Relaxed surfaces of B3N3BiSb (P3)

Miller indices refer to the conventional cell with roughly a = 4.3 Å, c = 8.8 Å. A slab's termination, or an adsorbate's site, needn't be the most stable one. Unless it was free, the lattice is the bulk crystal's, which may come from another functional.

A (0001) slab (6 B, 2 Bi, 6 N and 2 Sb atoms), relaxed in r2SCAN+rVV10 with the first 8 atoms held:
16
Lattice="4.3164 0 0 -2.1582 3.7381 0 0 0 28.4245" pbc="T T F"
Bi 0 2.492 10.789
Sb 2.158 1.246 12.411
B 1.439 0 16.013
N 2.878 0 16.018
B -0.72 1.246 16.013
N 0.719 1.246 16.018
N -1.439 2.493 16.018
B 1.439 2.492 16.013
B 1.439 0 7.187
N 2.878 0 7.184
B -0.72 1.246 7.187
N 0.719 1.246 7.184
N -1.439 2.492 7.184
B 1.439 2.492 7.187
Bi 0 2.492 19.606
Sb 2.158 1.246 21.22

A (0001) slab (6 B, 2 Bi, 6 N and 2 Sb atoms), relaxed in r2SCAN+rVV10 with the first 8 atoms held:
16
Lattice="4.3164 0 0 -2.1582 3.7381 0 0 0 28.4723" pbc="T T F"
B 1.439 0 12.454
N 2.878 0 12.459
B -0.72 1.246 12.454
N 0.719 1.246 12.459
N -1.439 2.493 12.459
B 1.439 2.492 12.454
Bi 0 2.492 16.013
Sb 2.158 1.246 17.635
Bi 0 2.492 7.241
Sb 2.158 1.246 8.856
B 1.439 0 21.226
N 2.878 0 21.228
B -0.72 1.246 21.226
N 0.719 1.246 21.228
N -1.439 2.492 21.228
B 1.439 2.492 21.226
